Relaxed structures from a DFT study of these cases:
- interstitial Cl in Pt2Si (I4/mmm)
- Cl on Si's site in Pt2Si (I4/mmm)
- Cl on Pt's site in Pt2Si (I4/mmm)

They can include metastable forms and reference structures, such as a clean host or a free molecule. Learned potentials proposed many of the starting structures, and made any amorphous part.

A periodic cell (ClPt144Si72), relaxed in r2SCAN:
217
Lattice="11.8364 -11.8364 0 11.8364 11.8364 0 11.8364 0 11.9089" pbc="T T T"
Si 11.785 -11.765 0
Cl 12.74 -8.794 0
Si 8.032 -7.899 0
Si 15.711 -7.84 0
Si 11.228 -7.282 0
Si 11.845 -4.086 0
Si 7.918 -3.973 0
Si 15.775 -3.961 0
Si 3.955 -3.926 0
Si 19.711 -3.93 0
Si 3.902 0.044 0
Si 7.872 -0.01 0
Si 11.841 -0.039 0
Si 15.8 -0.018 0
Si 19.743 0.007 0
Si 15.821 3.941 0
Si 7.855 3.956 0
Si 11.832 3.95 0
Si 11.826 7.927 0
Pt 7.906 -5.922 1.502
Pt 15.805 -5.882 1.517
Pt 9.868 -3.961 1.502
Pt 13.81 -3.964 1.512
Pt 5.925 -3.943 1.473
Pt 17.756 -3.933 1.492
Pt 3.94 -1.956 1.473
Pt 7.889 -1.98 1.473
Pt 11.841 -2.01 1.465
Pt 15.783 -1.983 1.485
Pt 19.715 -1.974 1.492
Pt 1.951 0.013 1.508
Pt 5.902 0.006 1.473
Pt 9.861 -0.017 1.462
Pt 13.814 -0.019 1.468
Pt 17.765 -0.002 1.485
Pt 21.664 -0.023 1.517
Pt 3.932 1.995 1.508
Pt 7.872 1.973 1.467
Pt 11.836 1.964 1.458
Pt 15.801 1.968 1.468
Pt 19.746 1.971 1.512
Pt 9.852 3.95 1.463
Pt 13.818 3.946 1.458
Pt 17.791 3.941 1.465
Pt 5.898 3.956 1.481
Pt 7.874 5.927 1.477
Pt 11.832 5.93 1.463
Pt 15.799 5.921 1.462
Pt 9.855 7.908 1.477
Pt 13.809 7.909 1.467
Pt 11.826 9.884 1.481
Pt 9.844 -7.912 1.761
Pt 11.857 -5.899 1.761
Pt 13.936 -7.817 1.925
Pt 23.599 1.846 1.925
Si 5.914 -1.968 2.948
Si 9.842 1.96 2.921
Si 13.83 1.952 2.923
Si 9.84 5.942 2.936
Si 13.822 5.939 2.921
Si 17.738 -5.906 2.984
Si 9.867 -1.996 2.951
Si 13.814 -1.996 2.965
Si 17.754 -1.972 2.978
Si 21.687 -1.956 2.984
Si 5.891 1.979 2.963
Si 17.778 1.968 2.965
Si 17.778 5.915 2.951
Si 13.803 9.89 2.963
Si 13.848 -9.902 3.121
Si 9.836 -5.89 3.099
Si 13.881 -5.833 3.151
Si 21.614 1.901 3.151
Pt 19.717 -5.905 4.438
Pt 21.687 -3.935 4.438
Pt 7.885 -1.979 4.432
Pt 11.836 -1.985 4.437
Pt 5.911 -0.004 4.439
Pt 9.853 -0.01 4.397
Pt 13.819 -0.009 4.416
Pt 7.879 1.968 4.409
Pt 11.834 1.96 4.36
Pt 15.791 1.963 4.416
Pt 9.845 3.949 4.378
Pt 13.822 3.948 4.36
Pt 17.767 3.946 4.437
Pt 11.833 5.937 4.378
Pt 15.792 5.928 4.397
Pt 13.814 7.903 4.409
Pt 17.76 7.896 4.432
Pt 15.786 9.871 4.439
Pt 15.8 -9.867 4.535
Pt 17.741 -7.888 4.459
Pt 9.86 -3.929 4.513
Pt 17.752 -3.935 4.478
Pt 15.788 -1.973 4.467
Pt 19.716 -1.97 4.478
Pt 23.669 -1.959 4.459
Pt 17.755 -0.006 4.467
Pt 25.649 -0.018 4.535
Pt 19.711 5.922 4.513
Pt 11.84 -5.907 4.627
Pt 15.809 -5.904 4.573
Pt 13.819 -3.91 4.561
Pt 21.686 -0.028 4.573
Pt 19.692 1.963 4.561
Pt 21.689 3.942 4.627
Pt 13.815 -7.889 4.69
Pt 23.671 1.967 4.69
Si 11.829 3.953 5.809
Si 19.696 -7.884 5.894
Si 19.711 -3.929 5.947
Si 23.666 -3.915 5.894
Si 7.866 -0.023 5.9
Si 11.838 -0.037 5.874
Si 15.796 -0.014 5.931
Si 15.819 3.944 5.874
Si 15.804 7.916 5.9
Si 15.819 -7.893 6.035
Si 11.829 -3.915 6.015
Si 15.804 -3.92 6.009
Si 19.702 -0.023 6.009
Si 23.674 -0.037 6.035
Si 27.633 -0.014 5.978
Si 19.696 3.952 6.015
Si 19.711 7.907 5.962
Si 23.665 3.953 6.1
Pt 11.834 1.967 7.218
Pt 13.815 3.948 7.218
Pt 19.692 -9.874 7.348
Pt 21.689 -7.895 7.282
Pt 23.677 -5.907 7.282
Pt 25.656 -3.91 7.348
Pt 9.85 -0.028 7.336
Pt 15.809 5.932 7.336
Pt 19.711 -5.914 7.396
Pt 21.696 -3.929 7.396
Pt 11.833 -1.959 7.45
Pt 27.625 -1.973 7.442
Pt 13.812 -0.018 7.374
Pt 29.592 -0.006 7.442
Pt 15.8 1.969 7.374
Pt 17.741 3.949 7.45
Pt 17.752 7.902 7.431
Pt 19.716 9.866 7.431
Pt 17.767 -7.891 7.471
Pt 15.792 -5.908 7.512
Pt 13.814 -3.933 7.5
Pt 17.76 -3.94 7.477
Pt 15.786 -1.965 7.47
Pt 19.722 -1.979 7.477
Pt 23.672 -1.985 7.471
Pt 17.747 -0.004 7.47
Pt 21.69 -0.01 7.512
Pt 25.656 -0.009 7.493
Pt 19.715 1.968 7.5
Pt 23.67 1.96 7.549
Pt 27.627 1.963 7.493
Pt 21.681 3.949 7.531
Pt 25.658 3.948 7.549
Pt 19.717 5.931 7.471
Pt 23.669 5.937 7.531
Pt 21.687 7.901 7.471
Si 21.614 -9.936 8.757
Si 21.672 -5.89 8.81
Si 25.718 -5.833 8.757
Si 13.848 1.934 8.788
Si 25.65 -1.996 8.944
Si 29.59 -1.972 8.931
Si 13.803 -1.946 8.946
Si 17.728 1.979 8.946
Si 29.614 1.968 8.944
Si 17.738 5.931 8.925
Si 21.687 9.88 8.925
Si 17.778 -5.921 8.958
Si 17.75 -1.968 8.961
Si 21.703 -1.996 8.958
Si 21.679 1.96 8.987
Si 25.666 1.952 8.986
Si 21.676 5.942 8.973
Si 25.659 5.939 8.987
Pt 23.599 -9.991 9.984
Pt 25.773 -7.817 9.984
Pt 21.681 -7.912 10.148
Pt 23.694 -5.899 10.148
Pt 19.743 -5.922 10.407
Pt 27.642 -5.882 10.392
Pt 21.704 -3.961 10.407
Pt 25.647 -3.964 10.397
Pt 17.762 -3.943 10.436
Pt 29.593 -3.933 10.416
Pt 15.776 -1.956 10.436
Pt 19.725 -1.98 10.436
Pt 23.677 -2.01 10.444
Pt 27.62 -1.983 10.424
Pt 31.551 -1.974 10.416
Pt 13.787 0.013 10.401
Pt 17.738 0.006 10.436
Pt 21.698 -0.017 10.447
Pt 25.651 -0.019 10.441
Pt 29.601 -0.002 10.424
Pt 33.5 -0.023 10.392
Pt 15.769 1.995 10.401
Pt 19.709 1.973 10.442
Pt 27.637 1.968 10.441
Pt 31.582 1.971 10.397
Pt 21.688 3.95 10.445
Pt 29.628 3.941 10.444
Pt 17.734 3.956 10.428
Pt 19.71 5.927 10.432
Pt 23.668 5.93 10.445
Pt 27.635 5.921 10.447
Pt 21.691 7.908 10.432
Pt 25.646 7.909 10.442
Pt 23.662 9.884 10.428
Pt 23.672 1.964 10.451
Pt 25.655 3.946 10.451

A periodic cell (ClPt144Si71), relaxed in r2SCAN:
216
Lattice="11.8364 -11.8364 0 11.8364 11.8364 0 11.8364 0 11.9089" pbc="T T T"
Si 11.836 -8.037 0
Si 7.899 -7.899 0
Si 7.881 -3.956 0
Si 11.836 -3.97 0
Si 15.792 -3.956 0
Si 3.937 -3.937 0
Cl 0 0.002 0
Si 3.8 0 0
Si 7.866 0 0
Si 11.836 0 0
Si 15.807 0 0
Si 19.873 0 0
Si 3.937 3.937 0
Si 7.881 3.955 0
Si 11.836 3.97 0
Si 15.792 3.955 0
Si 7.899 7.899 0
Si 11.836 8.036 0
Pt 9.858 -7.894 1.493
Pt 13.815 -7.894 1.493
Pt 7.888 -5.921 1.487
Pt 11.836 -5.948 1.464
Pt 15.785 -5.921 1.487
Pt 9.863 -3.958 1.475
Pt 13.81 -3.958 1.475
Pt 5.915 -3.948 1.487
Pt 17.758 -3.948 1.487
Pt 3.942 -1.979 1.493
Pt 7.879 -1.974 1.475
Pt 11.836 -1.979 1.473
Pt 15.794 -1.974 1.475
Pt 19.731 -1.979 1.493
Pt 5.888 0 1.464
Pt 9.857 0 1.472
Pt 13.815 0 1.472
Pt 17.785 0 1.464
Pt 3.942 1.979 1.493
Pt 7.879 1.974 1.475
Pt 11.836 1.979 1.473
Pt 15.794 1.974 1.475
Pt 19.731 1.979 1.493
Pt 5.915 3.948 1.487
Pt 17.758 3.948 1.487
Pt 9.862 3.958 1.475
Pt 13.81 3.958 1.475
Pt 7.888 5.921 1.487
Pt 11.836 5.948 1.464
Pt 15.785 5.921 1.487
Pt 9.857 7.894 1.493
Pt 13.815 7.894 1.493
Pt 11.836 -9.803 1.738
Pt 2.033 0 1.737
Pt 21.64 0 1.737
Pt 11.836 9.803 1.736
Si 9.851 -1.986 2.946
Si 13.822 -1.986 2.946
Si 9.851 1.986 2.946
Si 13.822 1.986 2.946
Si 9.867 -5.936 2.965
Si 13.806 -5.936 2.965
Si 17.755 -5.918 2.973
Si 5.9 -1.97 2.964
Si 17.773 -1.97 2.964
Si 5.9 1.97 2.964
Si 17.773 1.97 2.964
Si 9.867 5.937 2.965
Si 13.806 5.937 2.965
Si 17.755 5.918 2.973
Si 13.838 -9.835 3.061
Si 21.671 -2.001 3.061
Si 21.671 2.001 3.061
Si 13.838 9.835 3.061
Pt 11.836 -5.928 4.45
Pt 9.858 -3.954 4.433
Pt 13.815 -3.954 4.433
Pt 7.883 -1.979 4.433
Pt 11.836 -1.984 4.406
Pt 15.79 -1.979 4.433
Pt 9.852 0 4.406
Pt 13.82 0 4.406
Pt 7.883 1.979 4.433
Pt 11.836 1.984 4.406
Pt 15.79 1.979 4.433
Pt 9.858 3.954 4.433
Pt 13.815 3.954 4.433
Pt 11.836 5.928 4.45
Pt 15.792 -9.86 4.509
Pt 13.813 -7.881 4.508
Pt 17.752 -7.888 4.461
Pt 15.784 -5.921 4.461
Pt 19.725 -5.915 4.461
Pt 21.697 -3.956 4.508
Pt 17.757 -3.948 4.461
Pt 19.717 -1.976 4.508
Pt 5.909 0 4.45
Pt 17.764 0 4.45
Pt 19.717 1.976 4.509
Pt 17.757 3.948 4.461
Pt 21.697 3.956 4.508
Pt 15.784 5.921 4.461
Pt 19.725 5.915 4.461
Pt 13.812 7.881 4.508
Pt 17.752 7.888 4.461
Pt 15.792 9.86 4.508
Pt 23.673 -1.973 4.593
Pt 21.7 0 4.593
Pt 25.646 0 4.593
Pt 23.673 1.973 4.593
Si 19.718 -7.882 5.934
Si 11.836 -3.968 5.914
Si 15.791 -3.954 5.934
Si 7.868 0 5.914
Si 11.836 0 5.861
Si 15.804 0 5.914
Si 11.836 3.968 5.914
Si 15.791 3.955 5.934
Si 19.718 7.882 5.934
Si 15.791 -7.882 5.975
Si 19.718 -3.954 5.975
Si 23.673 -3.968 5.995
Si 19.705 0 5.995
Si 23.673 0 6.048
Si 27.641 0 5.995
Si 19.718 3.955 5.975
Si 23.673 3.968 5.995
Si 15.791 7.882 5.975
Pt 11.836 -1.973 7.316
Pt 9.863 0 7.316
Pt 13.809 0 7.316
Pt 11.836 1.973 7.315
Pt 19.717 -9.86 7.4
Pt 17.757 -7.888 7.448
Pt 21.697 -7.881 7.4
Pt 15.784 -5.915 7.448
Pt 19.725 -5.921 7.448
Pt 13.812 -3.956 7.4
Pt 17.752 -3.948 7.448
Pt 15.792 -1.976 7.401
Pt 15.792 1.976 7.4
Pt 17.752 3.948 7.448
Pt 13.813 3.956 7.4
Pt 15.784 5.915 7.448
Pt 19.725 5.921 7.448
Pt 17.757 7.888 7.448
Pt 21.697 7.881 7.4
Pt 19.717 9.86 7.401
Pt 23.673 -5.928 7.459
Pt 21.694 -3.954 7.476
Pt 25.651 -3.954 7.476
Pt 19.719 -1.979 7.476
Pt 23.673 -1.984 7.503
Pt 27.627 -1.979 7.476
Pt 17.745 0 7.459
Pt 21.689 0 7.503
Pt 25.657 0 7.503
Pt 29.6 0 7.459
Pt 19.719 1.979 7.476
Pt 23.673 1.984 7.503
Pt 27.627 1.979 7.476
Pt 21.694 3.954 7.476
Pt 25.651 3.954 7.476
Pt 23.673 5.928 7.459
Si 21.671 -9.835 8.847
Si 13.838 -2.001 8.848
Si 13.838 2.001 8.847
Si 21.671 9.835 8.848
Si 17.755 -5.918 8.936
Si 21.703 -5.936 8.944
Si 25.642 -5.936 8.944
Si 17.736 -1.97 8.944
Si 29.609 -1.97 8.944
Si 17.736 1.97 8.944
Si 29.609 1.97 8.944
Si 17.755 5.918 8.936
Si 21.703 5.937 8.944
Si 25.642 5.937 8.944
Si 21.687 -1.986 8.963
Si 25.658 -1.986 8.963
Si 21.687 1.986 8.963
Si 25.658 1.986 8.963
Pt 23.673 -9.803 10.171
Pt 13.869 0 10.172
Pt 33.476 0 10.172
Pt 23.673 9.803 10.173
Pt 21.694 -7.894 10.416
Pt 25.652 -7.894 10.416
Pt 19.725 -5.921 10.422
Pt 23.673 -5.948 10.445
Pt 27.621 -5.921 10.422
Pt 21.699 -3.958 10.434
Pt 25.647 -3.958 10.434
Pt 17.751 -3.948 10.422
Pt 29.594 -3.948 10.422
Pt 15.778 -1.979 10.416
Pt 19.715 -1.974 10.434
Pt 23.673 -1.979 10.436
Pt 27.631 -1.974 10.434
Pt 31.567 -1.979 10.416
Pt 17.724 0 10.445
Pt 21.694 0 10.436
Pt 25.652 0 10.436
Pt 29.621 0 10.445
Pt 15.778 1.979 10.416
Pt 19.715 1.974 10.434
Pt 23.673 1.979 10.436
Pt 27.63 1.974 10.434
Pt 31.567 1.979 10.416
Pt 17.751 3.948 10.422
Pt 29.594 3.948 10.422
Pt 21.699 3.958 10.434
Pt 25.647 3.958 10.434
Pt 19.725 5.921 10.422
Pt 23.673 5.948 10.445
Pt 27.621 5.921 10.422
Pt 21.694 7.894 10.416
Pt 25.652 7.894 10.416

A periodic cell (ClPt143Si72), relaxed in r2SCAN:
216
Lattice="11.8364 -11.8364 0 11.8364 11.8364 0 11.8364 0 11.9089" pbc="T T T"
Si 7.901 -7.894 0.004
Si 11.826 -7.894 0.004
Si 15.773 -7.895 0.002
Si 3.96 -3.952 -0.001
Si 15.767 -3.952 -0.001
Si 15.79 3.941 0.002
Si 19.612 -0.06 0.103
Si 11.951 11.776 0.103
Pt 11.838 -9.892 1.492
Pt 9.864 -7.921 1.492
Pt 13.798 -7.9 1.494
Pt 7.901 -5.93 1.492
Pt 11.826 -5.93 1.492
Pt 15.768 -5.923 1.488
Pt 5.931 -3.955 1.491
Pt 9.864 -3.954 1.484
Pt 13.797 -3.955 1.491
Pt 17.739 -3.949 1.487
Pt 3.963 -1.985 1.492
Pt 7.892 -1.976 1.483
Pt 11.836 -1.976 1.483
Pt 15.764 -1.985 1.492
Pt 19.712 -1.999 1.536
Pt 5.918 -0.002 1.483
Pt 9.864 -0.001 1.457
Pt 13.809 -0.002 1.483
Pt 21.7 -0.039 1.541
Pt 19.726 1.944 1.492
Pt 3.946 1.975 1.491
Pt 7.887 1.976 1.481
Pt 11.84 1.976 1.481
Pt 15.781 1.975 1.491
Pt 5.914 3.95 1.481
Pt 13.814 3.95 1.481
Pt 17.765 3.936 1.494
Pt 9.864 3.955 1.473
Pt 7.885 5.927 1.476
Pt 11.842 5.927 1.476
Pt 15.796 5.913 1.488
Pt 9.864 7.895 1.487
Pt 13.824 7.887 1.487
Pt 11.852 9.838 1.536
Pt 2.022 -0.013 1.56
Pt 17.705 -0.013 1.56
Si 9.864 1.983 2.945
Si 13.807 -9.853 2.996
Si 9.864 -5.932 2.982
Si 13.797 -5.923 2.981
Si 17.741 -5.911 2.967
Si 5.926 -1.978 2.978
Si 9.864 -1.989 2.96
Si 13.802 -1.978 2.978
Si 17.732 -1.996 3.005
Si 21.7 -1.973 3.009
Si 21.7 1.941 2.987
Si 5.912 1.971 2.968
Si 13.816 1.971 2.968
Si 17.756 1.983 2.996
Si 9.864 5.932 2.957
Si 13.823 5.925 2.967
Si 17.766 5.913 2.981
Si 13.831 9.84 3.005
Pt 17.74 -7.884 4.442
Pt 19.721 -5.908 4.44
Pt 9.864 0.007 4.385
Pt 7.889 1.981 4.441
Pt 11.838 1.981 4.441
Pt 9.864 3.955 4.418
Pt 13.824 3.952 4.442
Pt 11.843 5.928 4.44
Pt 15.782 -9.863 4.47
Pt 13.804 -7.889 4.477
Pt 11.83 -5.919 4.477
Pt 15.771 -5.915 4.467
Pt 17.741 -3.95 4.477
Pt 9.864 -3.948 4.466
Pt 13.8 -3.947 4.471
Pt 21.7 -3.946 4.466
Pt 7.897 -1.973 4.462
Pt 11.831 -1.973 4.462
Pt 15.768 -1.974 4.48
Pt 19.72 -1.973 4.483
Pt 23.68 -1.973 4.483
Pt 5.923 0.002 4.459
Pt 13.805 0.002 4.459
Pt 17.748 -0.003 4.495
Pt 21.7 -0.005 4.531
Pt 25.652 -0.003 4.495
Pt 15.782 1.973 4.47
Pt 19.727 1.968 4.476
Pt 23.673 1.968 4.476
Pt 17.76 3.948 4.477
Pt 21.7 3.935 4.47
Pt 15.793 5.921 4.467
Pt 19.733 5.917 4.477
Pt 13.822 7.886 4.477
Pt 17.764 7.889 4.471
Pt 15.795 9.862 4.48
Si 19.696 -7.869 5.908
Si 7.9 0 5.927
Si 11.827 0 5.927
Si 11.868 3.968 5.908
Si 15.778 -7.886 5.954
Si 11.835 -3.938 5.963
Si 15.765 -3.942 5.965
Si 19.72 -3.944 5.953
Si 23.68 -3.944 5.953
Si 15.766 -0.001 5.964
Si 19.716 0.002 5.977
Si 23.684 0.002 5.977
Si 27.634 -0.001 5.964
Si 19.732 3.947 5.964
Si 23.668 3.947 5.964
Si 15.785 3.951 5.954
Si 15.798 7.894 5.965
Si 19.729 7.898 5.963
Pt 21.7 -7.812 7.319
Pt 19.723 -9.844 7.397
Pt 17.75 -7.88 7.43
Pt 15.774 -5.912 7.445
Pt 19.713 -5.902 7.428
Pt 23.687 -5.902 7.428
Pt 17.742 -3.938 7.445
Pt 21.7 -3.94 7.434
Pt 25.658 -3.938 7.445
Pt 19.723 -1.973 7.446
Pt 23.677 -1.973 7.446
Pt 9.864 0.004 7.354
Pt 13.793 0.004 7.441
Pt 29.607 0.004 7.441
Pt 11.841 1.992 7.397
Pt 15.778 1.975 7.44
Pt 27.622 1.975 7.44
Pt 17.754 3.946 7.447
Pt 25.646 3.946 7.447
Pt 13.813 3.956 7.43
Pt 15.79 5.924 7.445
Pt 21.7 7.885 7.443
Pt 13.797 -3.937 7.456
Pt 11.825 -1.962 7.45
Pt 15.765 -1.967 7.457
Pt 27.635 -1.967 7.457
Pt 17.745 0.001 7.453
Pt 21.7 0 7.47
Pt 25.655 0.001 7.453
Pt 19.726 1.975 7.451
Pt 23.674 1.975 7.451
Pt 21.7 3.949 7.456
Pt 19.728 5.919 7.453
Pt 23.672 5.919 7.453
Pt 17.766 7.899 7.456
Pt 19.739 9.874 7.45
Si 21.7 -9.701 8.75
Si 17.755 -5.916 8.928
Si 21.7 -5.905 8.916
Si 25.645 -5.916 8.928
Si 17.748 -1.974 8.933
Si 21.7 -1.982 8.935
Si 25.652 -1.974 8.933
Si 13.811 1.979 8.917
Si 17.751 1.977 8.934
Si 21.7 1.981 8.941
Si 25.649 1.977 8.934
Si 29.589 1.979 8.917
Si 17.75 5.916 8.935
Si 21.7 5.928 8.943
Si 25.65 5.916 8.935
Si 21.7 9.855 8.931
Si 13.782 -1.974 8.956
Si 29.618 -1.974 8.956
Cl 21.7 -11.322 10.417
Pt 23.727 -9.809 10.407
Pt 21.7 -7.871 10.386
Pt 25.655 -7.879 10.418
Pt 19.726 -5.914 10.416
Pt 23.674 -5.914 10.416
Pt 27.602 -5.932 10.421
Pt 29.561 -3.972 10.425
Pt 17.755 -3.944 10.419
Pt 21.7 -3.947 10.417
Pt 25.645 -3.944 10.419
Pt 15.778 -1.971 10.421
Pt 19.726 -1.975 10.416
Pt 23.674 -1.975 10.416
Pt 27.622 -1.971 10.421
Pt 31.566 -1.963 10.446
Pt 13.806 0.007 10.422
Pt 17.753 0 10.416
Pt 21.7 0 10.42
Pt 25.648 0 10.416
Pt 29.594 0.007 10.422
Pt 15.78 1.972 10.418
Pt 19.725 1.975 10.423
Pt 23.675 1.975 10.423
Pt 27.62 1.972 10.418
Pt 31.509 2.027 10.407
Pt 17.752 3.947 10.421
Pt 21.7 3.95 10.428
Pt 25.648 3.947 10.421
Pt 29.581 3.957 10.418
Pt 19.728 5.925 10.423
Pt 23.672 5.925 10.423
Pt 27.634 5.904 10.421
Pt 21.7 7.907 10.435
Pt 25.676 7.864 10.425
Pt 23.671 9.873 10.446
Si 19.729 -3.951 11.907
Si 23.671 -3.951 11.907
Si 31.548 -3.931 11.9
Si 15.78 -0.002 11.907
Si 19.718 -0.003 11.901
Si 23.682 -0.003 11.901
Si 27.62 -0.002 11.907
Si 19.721 3.95 11.906
Si 23.68 3.95 11.906
Si 23.689 7.905 11.9
